Relaxed structures from a DFT study of Cl at the coincidence interface of Mo(110) with Ru(0001)

They can include metastable forms and reference structures, such as a clean host or a free molecule. Learned potentials proposed many of the starting structures, and made any amorphous part.

A slab (ClMo89Ru64), relaxed in r2SCAN with the first 31 atoms held:
154
Lattice="-5.4571 -7.7175 0 11.8238 -2.5725 0 0 0 32.57" pbc="T T F"
Ru -0.761 -8.306 12.695
Ru -5.352 -7.652 12.705
Ru 6.519 -7.525 12.748
Ru 1.785 -7.045 12.729
Ru 4.373 -6.079 12.733
Ru -0.421 -5.485 12.729
Ru 6.843 -4.699 12.705
Ru 9.372 -3.754 12.748
Ru 4.515 -3.25 12.744
Ru -0.373 -2.723 12.733
Ru 2.247 -1.647 12.744
Ru 4.053 -8.742 12.829
Ru -2.884 -6.584 12.793
Ru 9.047 -6.485 12.829
Ru 7.027 -2.016 12.793
Ru 2.083 -4.283 12.865
Mo -3.232 -7.916 15
Mo 2.268 -7.928 15.035
Mo 4.991 -7.882 15.046
Mo 7.729 -7.918 15.009
Mo -0.414 -7.815 15.035
Mo 1.317 -5.367 15.029
Mo 6.769 -5.432 15.014
Mo -1.415 -5.324 15.035
Mo 4.04 -5.251 15.029
Mo 9.545 -5.314 15.046
Mo 0.519 -2.761 15.029
Mo 5.887 -2.788 15
Mo 11.263 -2.821 15.014
Mo 3.182 -2.73 15.032
Mo 8.598 -2.745 15.009
Ru 5.663 -8.871 6.511
Ru 0.883 -8.382 6.509
Ru -3.888 -7.896 6.504
Ru 8.158 -7.739 6.501
Ru 3.388 -7.262 6.51
Ru -1.378 -6.782 6.509
Ru 5.893 -6.131 6.517
Ru 1.119 -5.647 6.506
Ru 8.392 -5.009 6.512
Ru 3.622 -4.539 6.5
Ru -1.158 -4.05 6.51
Ru 10.896 -3.88 6.517
Ru 6.125 -3.402 6.503
Ru 1.332 -2.921 6.5
Ru 8.626 -2.281 6.501
Ru 3.842 -1.798 6.5
Ru 4.069 -8.707 8.544
Ru -0.704 -8.227 8.518
Ru 6.582 -7.569 8.536
Ru 1.802 -7.082 8.524
Ru -2.963 -6.595 8.53
Ru 4.302 -5.974 8.529
Ru -0.46 -5.482 8.524
Ru 6.815 -4.826 8.519
Ru 2.04 -4.348 8.531
Ru -2.748 -3.888 8.544
Ru 9.313 -3.711 8.536
Ru 4.531 -3.246 8.519
Ru -0.248 -2.756 8.528
Ru 7.045 -2.096 8.53
Ru 2.247 -1.632 8.518
Ru -0.004 -0.004 8.519
Ru 5.652 -8.851 10.637
Ru 0.877 -8.368 10.634
Ru -3.838 -7.896 10.604
Ru 8.15 -7.75 10.628
Ru 3.375 -7.274 10.642
Ru -1.364 -6.782 10.634
Ru 5.911 -6.1 10.632
Ru 1.142 -5.616 10.607
Ru 8.412 -5.015 10.637
Ru 3.627 -4.55 10.639
Ru -1.166 -4.063 10.642
Ru 6.111 -3.355 10.604
Ru 1.317 -2.92 10.638
Ru 8.619 -2.291 10.629
Ru 3.819 -1.828 10.597
Ru -0.904 -1.281 10.632
Mo 6.792 -9.202 17.248
Mo -2.3 -6.622 17.239
Mo 7.702 -4.056 17.244
Mo 4.984 -4.046 17.249
Mo 1.34 -1.468 17.249
Mo 4.074 -1.465 17.247
Mo 6.799 -1.479 17.243
Mo 4.069 -9.2 17.254
Mo 0.432 -6.615 17.277
Mo 3.157 -6.615 17.258
Mo 5.885 -6.623 17.252
Mo 8.61 -6.626 17.256
Mo 10.43 -4.052 17.259
Mo -0.473 -4.046 17.258
Mo 2.251 -4.041 17.262
Mo -3.211 -7.904 19.478
Mo -0.477 -7.905 19.465
Mo 2.252 -7.91 19.471
Mo 4.98 -7.908 19.477
Mo 7.708 -7.907 19.459
Mo -1.397 -5.328 19.478
Mo 1.34 -5.334 19.478
Mo 4.068 -5.331 19.468
Mo 6.8 -5.341 19.474
Mo 9.53 -5.327 19.479
Mo 0.434 -2.758 19.474
Mo 3.161 -2.757 19.47
Mo 5.889 -2.762 19.472
Mo 8.613 -2.762 19.471
Mo 11.342 -2.763 19.476
Mo 4.062 -9.191 21.701
Mo 6.793 -9.197 21.706
Mo -2.297 -6.626 21.69
Mo 0.433 -6.624 21.697
Mo 3.156 -6.623 21.701
Mo 5.883 -6.619 21.691
Mo 8.617 -6.614 21.717
Mo 10.434 -4.05 21.708
Mo -0.473 -4.048 21.703
Mo 2.247 -4.047 21.709
Mo 4.976 -4.047 21.695
Mo 7.707 -4.042 21.705
Mo 1.341 -1.479 21.703
Mo 4.066 -1.478 21.7
Mo 6.796 -1.478 21.706
Mo -0.488 -7.91 23.937
Mo 2.248 -7.917 23.942
Mo 7.729 -7.871 23.911
Mo -1.372 -5.337 23.94
Mo 1.347 -5.337 23.941
Mo 4.067 -5.345 23.939
Mo 6.786 -5.316 23.942
Mo 3.154 -2.767 23.942
Mo 5.877 -2.755 23.941
Mo 11.359 -2.734 23.924
Mo -3.21 -7.908 23.954
Mo 4.976 -7.911 23.951
Mo 9.54 -5.322 23.961
Mo 8.647 -2.781 23.96
Mo 0.401 -2.737 23.963
Mo 8.59 -6.66 25.998
Mo -0.467 -4.128 26.041
Mo 7.626 -4.055 26.038
Mo 4.052 -9.198 26.069
Mo 6.815 -9.15 26.053
Mo -2.296 -6.653 26.052
Mo 3.174 -6.651 26.063
Mo 0.415 -6.631 26.06
Mo 5.857 -6.623 26.056
Mo 4.967 -4.067 26.067
Mo 2.218 -4.029 26.063
Mo 1.335 -1.505 26.072
Mo 4.041 -1.473 26.067
Mo 6.818 -1.505 26.062
Cl 11.217 -3.006 27.598

A slab (ClMo90Ru64), relaxed in r2SCAN with the first 31 atoms held:
155
Lattice="-5.4571 -7.7175 0 11.8238 -2.5725 0 0 0 32.57" pbc="T T F"
Ru -0.761 -8.306 12.695
Ru -5.352 -7.652 12.705
Ru 6.519 -7.525 12.748
Ru 1.785 -7.045 12.729
Ru 4.373 -6.079 12.733
Ru -0.421 -5.485 12.729
Ru 6.843 -4.699 12.705
Ru 9.372 -3.754 12.748
Ru 4.515 -3.25 12.744
Ru -0.373 -2.723 12.733
Ru 2.247 -1.647 12.744
Ru 4.053 -8.742 12.829
Ru -2.884 -6.584 12.793
Ru 9.047 -6.485 12.829
Ru 7.027 -2.016 12.793
Ru 2.083 -4.283 12.865
Mo -3.232 -7.916 15
Mo 2.268 -7.928 15.035
Mo 4.991 -7.882 15.046
Mo 7.729 -7.918 15.009
Mo -0.414 -7.815 15.035
Mo 1.317 -5.367 15.029
Mo 6.769 -5.432 15.014
Mo -1.415 -5.324 15.035
Mo 4.04 -5.251 15.029
Mo 9.545 -5.314 15.046
Mo 0.519 -2.761 15.029
Mo 5.887 -2.788 15
Mo 11.263 -2.821 15.014
Mo 3.182 -2.73 15.032
Mo 8.598 -2.745 15.009
Cl 7.036 -2.109 4.598
Ru 5.673 -8.867 6.514
Ru 0.892 -8.388 6.497
Ru -3.88 -7.899 6.505
Ru 8.158 -7.749 6.506
Ru 3.417 -7.225 6.517
Ru -1.393 -6.772 6.508
Ru 5.889 -6.145 6.52
Ru 1.121 -5.634 6.507
Ru 8.425 -5.059 6.518
Ru 3.615 -4.552 6.504
Ru -1.16 -4.045 6.511
Ru 6.116 -3.411 6.488
Ru 1.328 -2.925 6.505
Ru 8.633 -2.277 6.479
Ru 3.788 -1.784 6.506
Ru -0.911 -1.319 6.516
Ru 4.075 -8.71 8.538
Ru -0.71 -8.22 8.511
Ru 6.58 -7.572 8.539
Ru 1.799 -7.077 8.518
Ru -2.958 -6.598 8.534
Ru 4.304 -5.976 8.534
Ru -0.461 -5.482 8.525
Ru 6.814 -4.834 8.514
Ru 2.04 -4.352 8.532
Ru -2.749 -3.891 8.547
Ru 9.322 -3.716 8.527
Ru 4.525 -3.25 8.512
Ru -0.249 -2.755 8.533
Ru 7.048 -2.1 8.549
Ru 2.245 -1.634 8.524
Ru -0.001 -0.006 8.522
Ru 5.647 -8.853 10.636
Ru 0.874 -8.365 10.628
Ru -3.84 -7.897 10.609
Ru 8.15 -7.75 10.633
Ru 3.373 -7.276 10.646
Ru -1.36 -6.785 10.633
Ru 5.914 -6.097 10.631
Ru 1.142 -5.621 10.605
Ru 8.412 -5.013 10.642
Ru 3.629 -4.549 10.637
Ru -1.166 -4.067 10.645
Ru 10.913 -3.852 10.629
Ru 6.107 -3.358 10.598
Ru 1.317 -2.921 10.643
Ru 8.624 -2.294 10.623
Ru 3.822 -1.832 10.6
Mo 1.342 -9.196 17.243
Mo 6.792 -9.203 17.246
Mo -2.302 -6.62 17.243
Mo 7.7 -4.056 17.246
Mo 4.983 -4.045 17.247
Mo 1.342 -1.469 17.248
Mo 4.076 -1.465 17.246
Mo 4.067 -9.199 17.253
Mo 0.434 -6.616 17.275
Mo 3.157 -6.613 17.258
Mo 5.887 -6.626 17.255
Mo 8.611 -6.625 17.253
Mo 10.431 -4.052 17.255
Mo -0.471 -4.047 17.258
Mo 2.253 -4.042 17.262
Mo -3.208 -7.907 19.474
Mo -0.478 -7.904 19.468
Mo 2.253 -7.91 19.474
Mo 4.978 -7.907 19.474
Mo 7.706 -7.911 19.471
Mo -1.393 -5.332 19.473
Mo 1.34 -5.335 19.479
Mo 4.07 -5.332 19.471
Mo 6.795 -5.339 19.468
Mo 9.526 -5.334 19.474
Mo 0.433 -2.76 19.472
Mo 3.163 -2.758 19.472
Mo 5.888 -2.763 19.474
Mo 8.613 -2.764 19.47
Mo 11.342 -2.765 19.468
Mo 1.338 -9.194 21.7
Mo 4.07 -9.194 21.702
Mo 6.797 -9.193 21.703
Mo -2.297 -6.623 21.7
Mo 0.431 -6.621 21.702
Mo 3.16 -6.621 21.705
Mo 5.887 -6.621 21.701
Mo 8.615 -6.62 21.703
Mo -0.479 -4.048 21.705
Mo 2.25 -4.048 21.703
Mo 4.981 -4.048 21.701
Mo 7.708 -4.048 21.703
Mo 10.436 -4.049 21.701
Mo 1.339 -1.473 21.701
Mo 4.068 -1.476 21.705
Mo -3.207 -7.906 23.945
Mo -0.479 -7.908 23.945
Mo 2.25 -7.907 23.945
Mo 4.978 -7.908 23.946
Mo 7.707 -7.907 23.943
Mo -1.388 -5.334 23.945
Mo 1.341 -5.333 23.946
Mo 4.069 -5.335 23.946
Mo 6.798 -5.334 23.946
Mo 9.525 -5.335 23.945
Mo 0.431 -2.762 23.946
Mo 3.16 -2.762 23.943
Mo 5.889 -2.761 23.946
Mo 8.616 -2.762 23.944
Mo 11.345 -2.761 23.946
Mo 1.341 -9.193 26.067
Mo 4.07 -9.192 26.069
Mo 6.797 -9.192 26.068
Mo -2.298 -6.62 26.067
Mo 0.431 -6.62 26.069
Mo 3.159 -6.62 26.066
Mo 5.889 -6.621 26.068
Mo 8.618 -6.62 26.069
Mo -0.479 -4.048 26.067
Mo 2.248 -4.05 26.07
Mo 4.977 -4.047 26.067
Mo 7.708 -4.049 26.067
Mo 10.435 -4.047 26.068
Mo 1.342 -1.477 26.067
Mo 4.069 -1.475 26.067

A slab (ClMo90Ru64), relaxed in r2SCAN with the first 31 atoms held:
155
Lattice="-5.4571 -7.7175 0 11.8238 -2.5725 0 0 0 32.57" pbc="T T F"
Ru -0.761 -8.306 12.695
Ru -5.352 -7.652 12.705
Ru 6.519 -7.525 12.748
Ru 1.785 -7.045 12.729
Ru 4.373 -6.079 12.733
Ru -0.421 -5.485 12.729
Ru 6.843 -4.699 12.705
Ru 9.372 -3.754 12.748
Ru 4.515 -3.25 12.744
Ru -0.373 -2.723 12.733
Ru 2.247 -1.647 12.744
Ru 4.053 -8.742 12.829
Ru -2.884 -6.584 12.793
Ru 9.047 -6.485 12.829
Ru 7.027 -2.016 12.793
Ru 2.083 -4.283 12.865
Mo -3.232 -7.916 15
Mo 2.268 -7.928 15.035
Mo 4.991 -7.882 15.046
Mo 7.729 -7.918 15.009
Mo -0.414 -7.815 15.035
Mo 1.317 -5.367 15.029
Mo 6.769 -5.432 15.014
Mo -1.415 -5.324 15.035
Mo 4.04 -5.251 15.029
Mo 9.545 -5.314 15.046
Mo 0.519 -2.761 15.029
Mo 5.887 -2.788 15
Mo 11.263 -2.821 15.014
Mo 3.182 -2.73 15.032
Mo 8.598 -2.745 15.009
Cl 0.203 -6.942 4.577
Ru 5.657 -8.872 6.515
Ru 0.873 -8.369 6.502
Ru -3.907 -7.914 6.502
Ru 8.139 -7.717 6.502
Ru 3.437 -7.278 6.516
Ru -1.362 -6.79 6.503
Ru 5.9 -6.131 6.518
Ru 1.111 -5.658 6.5
Ru 8.392 -5.016 6.517
Ru 3.64 -4.532 6.502
Ru -1.192 -4.008 6.515
Ru 10.895 -3.874 6.516
Ru 6.113 -3.425 6.501
Ru 1.332 -2.902 6.502
Ru 8.653 -2.291 6.501
Ru 3.812 -1.838 6.513
Ru 4.067 -8.71 8.547
Ru -0.711 -8.238 8.524
Ru 6.588 -7.568 8.541
Ru 1.815 -7.086 8.526
Ru -2.976 -6.596 8.519
Ru 4.303 -5.977 8.531
Ru -0.468 -5.471 8.525
Ru 6.81 -4.822 8.522
Ru 2.044 -4.341 8.528
Ru -2.75 -3.89 8.547
Ru 9.312 -3.705 8.54
Ru 4.535 -3.256 8.519
Ru -0.252 -2.757 8.53
Ru 7.048 -2.108 8.519
Ru 2.236 -1.63 8.518
Ru 0.001 -0.008 8.522
Ru 5.65 -8.853 10.639
Ru 0.878 -8.372 10.626
Ru -3.833 -7.894 10.608
Ru 8.154 -7.752 10.632
Ru 3.372 -7.275 10.642
Ru -1.369 -6.782 10.625
Ru 5.908 -6.099 10.636
Ru 1.142 -5.617 10.598
Ru 8.41 -5.015 10.638
Ru 3.626 -4.553 10.642
Ru -1.168 -4.065 10.641
Ru 6.11 -3.349 10.608
Ru 1.315 -2.921 10.642
Ru 8.615 -2.288 10.632
Ru 3.816 -1.832 10.595
Ru -0.904 -1.283 10.636
Mo 6.792 -9.203 17.245
Mo -2.302 -6.62 17.243
Mo 7.699 -4.057 17.245
Mo 4.982 -4.046 17.247
Mo 1.341 -1.47 17.247
Mo 4.075 -1.466 17.246
Mo 6.798 -1.479 17.243
Mo 4.066 -9.2 17.253
Mo 0.434 -6.616 17.275
Mo 3.156 -6.614 17.258
Mo 5.886 -6.626 17.256
Mo 8.61 -6.625 17.254
Mo 10.431 -4.052 17.256
Mo -0.472 -4.048 17.258
Mo 2.252 -4.043 17.261
Mo -3.209 -7.908 19.474
Mo -0.478 -7.905 19.468
Mo 2.252 -7.911 19.473
Mo 4.977 -7.908 19.474
Mo 7.706 -7.912 19.47
Mo -1.394 -5.333 19.473
Mo 1.339 -5.336 19.479
Mo 4.069 -5.332 19.471
Mo 6.794 -5.34 19.468
Mo 9.525 -5.335 19.474
Mo 0.432 -2.761 19.472
Mo 3.162 -2.759 19.472
Mo 5.887 -2.763 19.474
Mo 8.612 -2.765 19.47
Mo 11.341 -2.766 19.467
Mo 1.337 -9.195 21.7
Mo 4.069 -9.195 21.702
Mo 6.796 -9.194 21.703
Mo -2.298 -6.624 21.7
Mo 0.43 -6.622 21.701
Mo 3.159 -6.622 21.705
Mo 5.886 -6.622 21.7
Mo 8.614 -6.621 21.702
Mo 10.435 -4.05 21.701
Mo -0.48 -4.049 21.705
Mo 2.249 -4.049 21.702
Mo 4.98 -4.049 21.7
Mo 7.707 -4.049 21.703
Mo 1.338 -1.474 21.7
Mo 4.068 -1.477 21.705
Mo -3.208 -7.907 23.945
Mo -0.48 -7.909 23.945
Mo 2.249 -7.908 23.945
Mo 4.977 -7.91 23.945
Mo 7.706 -7.908 23.943
Mo -1.39 -5.336 23.945
Mo 1.34 -5.334 23.946
Mo 4.068 -5.336 23.945
Mo 6.797 -5.335 23.945
Mo 9.524 -5.336 23.945
Mo 0.43 -2.764 23.945
Mo 3.158 -2.763 23.943
Mo 5.888 -2.763 23.945
Mo 8.615 -2.763 23.943
Mo 11.344 -2.762 23.945
Mo 1.34 -9.194 26.067
Mo 4.069 -9.194 26.069
Mo 6.795 -9.194 26.067
Mo -2.299 -6.622 26.067
Mo 0.43 -6.622 26.069
Mo 3.158 -6.622 26.066
Mo 5.888 -6.622 26.068
Mo 8.616 -6.621 26.069
Mo 2.247 -4.051 26.069
Mo 7.707 -4.05 26.067
Mo -0.48 -4.049 26.067
Mo 4.976 -4.049 26.067
Mo 10.434 -4.049 26.067
Mo 1.341 -1.478 26.067
Mo 4.068 -1.476 26.067

A slab (ClMo90Ru64), relaxed in r2SCAN with the first 31 atoms held:
155
Lattice="-5.4571 -7.7175 0 11.8238 -2.5725 0 0 0 32.57" pbc="T T F"
Ru -0.761 -8.306 12.695
Ru -5.352 -7.652 12.705
Ru 6.519 -7.525 12.748
Ru 1.785 -7.045 12.729
Ru 4.373 -6.079 12.733
Ru -0.421 -5.485 12.729
Ru 6.843 -4.699 12.705
Ru 9.372 -3.754 12.748
Ru 4.515 -3.25 12.744
Ru -0.373 -2.723 12.733
Ru 2.247 -1.647 12.744
Ru 4.053 -8.742 12.829
Ru -2.884 -6.584 12.793
Ru 9.047 -6.485 12.829
Ru 7.027 -2.016 12.793
Ru 2.083 -4.283 12.865
Mo -3.232 -7.916 15
Mo 2.268 -7.928 15.035
Mo 4.991 -7.882 15.046
Mo 7.729 -7.918 15.009
Mo -0.414 -7.815 15.035
Mo 1.317 -5.367 15.029
Mo 6.769 -5.432 15.014
Mo -1.415 -5.324 15.035
Mo 4.04 -5.251 15.029
Mo 9.545 -5.314 15.046
Mo 0.519 -2.761 15.029
Mo 5.887 -2.788 15
Mo 11.263 -2.821 15.014
Mo 3.182 -2.73 15.032
Mo 8.598 -2.745 15.009
Cl -2.973 -6.61 4.595
Ru 5.606 -8.857 6.517
Ru 0.901 -8.394 6.508
Ru -3.892 -7.909 6.489
Ru 8.162 -7.734 6.481
Ru 3.394 -7.264 6.511
Ru -1.387 -6.776 6.496
Ru 5.875 -6.12 6.516
Ru 1.133 -5.641 6.508
Ru 8.394 -4.999 6.514
Ru 3.618 -4.545 6.505
Ru -1.13 -4.011 6.516
Ru 10.885 -3.89 6.52
Ru 6.121 -3.395 6.504
Ru 1.322 -2.932 6.503
Ru 8.617 -2.282 6.506
Ru 3.873 -1.842 6.505
Ru 4.067 -8.709 8.548
Ru -0.695 -8.23 8.51
Ru 6.573 -7.561 8.527
Ru 1.804 -7.084 8.526
Ru -2.967 -6.594 8.548
Ru 9.072 -6.454 8.538
Ru 4.304 -5.974 8.532
Ru -0.454 -5.485 8.519
Ru 6.814 -4.825 8.521
Ru 2.036 -4.35 8.531
Ru 9.311 -3.714 8.537
Ru 4.528 -3.247 8.523
Ru -0.251 -2.756 8.534
Ru 11.813 -2.581 8.513
Ru 7.042 -2.092 8.534
Ru 2.247 -1.639 8.512
Ru 5.653 -8.851 10.641
Ru 0.871 -8.365 10.633
Ru -3.841 -7.899 10.598
Ru 8.146 -7.747 10.622
Ru 3.371 -7.274 10.646
Ru -1.362 -6.784 10.627
Ru 5.914 -6.105 10.629
Ru 1.137 -5.617 10.606
Ru 8.411 -5.019 10.635
Ru 3.626 -4.551 10.643
Ru -1.167 -4.066 10.646
Ru 6.109 -3.357 10.607
Ru 1.319 -2.916 10.636
Ru 8.618 -2.292 10.633
Ru 3.814 -1.825 10.601
Ru -0.902 -1.277 10.632
Mo 6.792 -9.203 17.246
Mo -2.302 -6.619 17.243
Mo 7.7 -4.056 17.245
Mo 4.982 -4.045 17.247
Mo 1.342 -1.47 17.247
Mo 4.075 -1.465 17.246
Mo 6.798 -1.479 17.244
Mo 4.066 -9.2 17.253
Mo 0.434 -6.617 17.275
Mo 3.156 -6.614 17.258
Mo 5.887 -6.626 17.256
Mo 8.611 -6.625 17.254
Mo 10.431 -4.052 17.255
Mo -0.472 -4.047 17.259
Mo 2.253 -4.042 17.262
Mo -3.208 -7.908 19.474
Mo -0.479 -7.905 19.468
Mo 2.253 -7.911 19.474
Mo 4.978 -7.907 19.474
Mo 7.705 -7.911 19.471
Mo -1.394 -5.333 19.473
Mo 1.339 -5.336 19.479
Mo 4.07 -5.332 19.471
Mo 6.794 -5.339 19.468
Mo 9.525 -5.334 19.474
Mo 0.432 -2.761 19.472
Mo 3.162 -2.758 19.472
Mo 5.888 -2.763 19.474
Mo 8.613 -2.764 19.47
Mo 11.341 -2.766 19.468
Mo 1.337 -9.194 21.7
Mo 4.069 -9.194 21.702
Mo 6.796 -9.193 21.703
Mo -2.298 -6.623 21.7
Mo 0.43 -6.621 21.702
Mo 3.159 -6.622 21.705
Mo 5.886 -6.621 21.701
Mo 8.614 -6.62 21.703
Mo -0.48 -4.049 21.705
Mo 2.25 -4.049 21.703
Mo 4.98 -4.049 21.701
Mo 7.707 -4.049 21.703
Mo 10.435 -4.05 21.701
Mo 1.338 -1.474 21.701
Mo 4.068 -1.477 21.706
Mo -3.208 -7.907 23.945
Mo -0.48 -7.909 23.945
Mo 2.249 -7.908 23.945
Mo 4.977 -7.909 23.946
Mo 7.706 -7.907 23.944
Mo -1.39 -5.335 23.945
Mo 1.34 -5.333 23.946
Mo 4.068 -5.335 23.946
Mo 6.797 -5.335 23.946
Mo 9.524 -5.336 23.945
Mo 0.43 -2.763 23.946
Mo 3.159 -2.763 23.943
Mo 5.888 -2.762 23.946
Mo 8.615 -2.762 23.944
Mo 11.344 -2.762 23.946
Mo 1.34 -9.194 26.067
Mo 4.069 -9.193 26.069
Mo 6.796 -9.193 26.068
Mo -2.299 -6.621 26.067
Mo 0.43 -6.621 26.069
Mo 3.159 -6.621 26.067
Mo 5.888 -6.622 26.068
Mo 8.617 -6.62 26.069
Mo 2.247 -4.051 26.07
Mo -0.479 -4.048 26.067
Mo 4.976 -4.048 26.067
Mo 7.707 -4.05 26.068
Mo 10.434 -4.048 26.068
Mo 1.341 -1.477 26.067
Mo 4.068 -1.476 26.067

A slab (Mo90Ru64), relaxed in r2SCAN with the first 31 atoms held:
154
Lattice="-5.4571 -7.7175 0 11.8238 -2.5725 0 0 0 32.57" pbc="T T F"
Ru -0.761 -8.306 12.695
Ru -5.352 -7.652 12.705
Ru 6.519 -7.525 12.748
Ru 1.785 -7.045 12.729
Ru 4.373 -6.079 12.733
Ru -0.421 -5.485 12.729
Ru 6.843 -4.699 12.705
Ru 9.372 -3.754 12.748
Ru 4.515 -3.25 12.744
Ru -0.373 -2.723 12.733
Ru 2.247 -1.647 12.744
Ru 4.053 -8.742 12.829
Ru -2.884 -6.584 12.793
Ru 9.047 -6.485 12.829
Ru 7.027 -2.016 12.793
Ru 2.083 -4.283 12.865
Mo -3.232 -7.916 15
Mo 2.268 -7.928 15.035
Mo 4.991 -7.882 15.046
Mo 7.729 -7.918 15.009
Mo -0.414 -7.815 15.035
Mo 1.317 -5.367 15.029
Mo 6.769 -5.432 15.014
Mo -1.415 -5.324 15.035
Mo 4.04 -5.251 15.029
Mo 9.545 -5.314 15.046
Mo 0.519 -2.761 15.029
Mo 5.887 -2.788 15
Mo 11.263 -2.821 15.014
Mo 3.182 -2.73 15.032
Mo 8.598 -2.745 15.009
Ru 5.663 -8.871 6.51
Ru 0.883 -8.382 6.509
Ru -3.888 -7.896 6.503
Ru 8.158 -7.739 6.5
Ru 3.388 -7.262 6.509
Ru -1.378 -6.782 6.509
Ru 5.893 -6.131 6.517
Ru 1.119 -5.647 6.505
Ru 8.392 -5.009 6.511
Ru 3.622 -4.538 6.5
Ru -1.158 -4.049 6.509
Ru 10.896 -3.88 6.516
Ru 6.125 -3.402 6.502
Ru 1.332 -2.921 6.499
Ru 8.626 -2.28 6.5
Ru 3.842 -1.798 6.5
Ru 4.069 -8.707 8.543
Ru -0.704 -8.227 8.517
Ru 6.582 -7.569 8.536
Ru 1.802 -7.082 8.523
Ru -2.963 -6.594 8.529
Ru 4.302 -5.974 8.529
Ru -0.46 -5.482 8.523
Ru 6.815 -4.826 8.518
Ru 2.04 -4.347 8.53
Ru -2.748 -3.888 8.543
Ru 9.312 -3.711 8.535
Ru 4.531 -3.246 8.518
Ru -0.248 -2.756 8.528
Ru 11.819 -2.577 8.518
Ru 7.045 -2.096 8.529
Ru 2.247 -1.632 8.518
Ru 5.652 -8.852 10.636
Ru 0.877 -8.367 10.634
Ru -3.839 -7.895 10.604
Ru 8.15 -7.75 10.628
Ru 3.374 -7.273 10.641
Ru -1.364 -6.781 10.634
Ru 5.911 -6.1 10.631
Ru 1.142 -5.616 10.607
Ru 8.411 -5.015 10.636
Ru 3.626 -4.55 10.639
Ru -1.166 -4.063 10.641
Ru 6.111 -3.355 10.603
Ru 1.317 -2.92 10.638
Ru 8.619 -2.291 10.628
Ru 3.819 -1.828 10.597
Ru -0.904 -1.281 10.631
Mo 6.792 -9.203 17.245
Mo -2.302 -6.62 17.243
Mo 7.7 -4.057 17.245
Mo 4.982 -4.046 17.247
Mo 1.341 -1.47 17.248
Mo 4.075 -1.465 17.246
Mo 6.798 -1.479 17.244
Mo 4.066 -9.2 17.253
Mo 0.434 -6.617 17.275
Mo 3.156 -6.614 17.258
Mo 5.887 -6.626 17.256
Mo 8.61 -6.625 17.254
Mo 10.431 -4.052 17.256
Mo -0.472 -4.048 17.258
Mo 2.252 -4.042 17.262
Mo -3.208 -7.908 19.474
Mo -0.478 -7.905 19.468
Mo 2.252 -7.911 19.474
Mo 4.978 -7.907 19.474
Mo 7.706 -7.911 19.471
Mo -1.394 -5.333 19.473
Mo 1.339 -5.336 19.479
Mo 4.069 -5.332 19.471
Mo 6.794 -5.339 19.468
Mo 9.525 -5.334 19.474
Mo 0.432 -2.761 19.472
Mo 3.162 -2.759 19.472
Mo 5.887 -2.763 19.474
Mo 8.612 -2.765 19.47
Mo 11.341 -2.766 19.468
Mo 1.337 -9.194 21.7
Mo 4.069 -9.194 21.703
Mo 6.796 -9.193 21.703
Mo -2.298 -6.623 21.7
Mo 0.43 -6.621 21.702
Mo 3.159 -6.622 21.706
Mo 5.886 -6.621 21.701
Mo 8.614 -6.621 21.703
Mo 10.435 -4.05 21.701
Mo -0.48 -4.049 21.705
Mo 2.249 -4.049 21.703
Mo 4.98 -4.049 21.701
Mo 7.707 -4.049 21.703
Mo 1.338 -1.474 21.701
Mo 4.068 -1.477 21.706
Mo -3.208 -7.907 23.946
Mo -0.48 -7.909 23.945
Mo 2.249 -7.908 23.945
Mo 4.978 -7.91 23.946
Mo 7.706 -7.907 23.944
Mo -1.389 -5.335 23.946
Mo 1.34 -5.334 23.947
Mo 4.068 -5.335 23.946
Mo 6.797 -5.335 23.946
Mo 9.524 -5.336 23.946
Mo 0.43 -2.763 23.946
Mo 3.159 -2.763 23.943
Mo 5.888 -2.762 23.946
Mo 8.615 -2.763 23.944
Mo 11.344 -2.762 23.947
Mo 1.339 -9.194 26.068
Mo 4.07 -9.192 26.069
Mo 6.795 -9.194 26.069
Mo -2.299 -6.621 26.067
Mo 0.431 -6.621 26.069
Mo 3.158 -6.623 26.067
Mo 5.889 -6.621 26.068
Mo 8.616 -6.62 26.07
Mo 2.248 -4.05 26.07
Mo -0.479 -4.048 26.068
Mo 4.975 -4.05 26.068
Mo 7.708 -4.05 26.068
Mo 10.433 -4.049 26.069
Mo 1.341 -1.477 26.068
Mo 4.068 -1.475 26.067
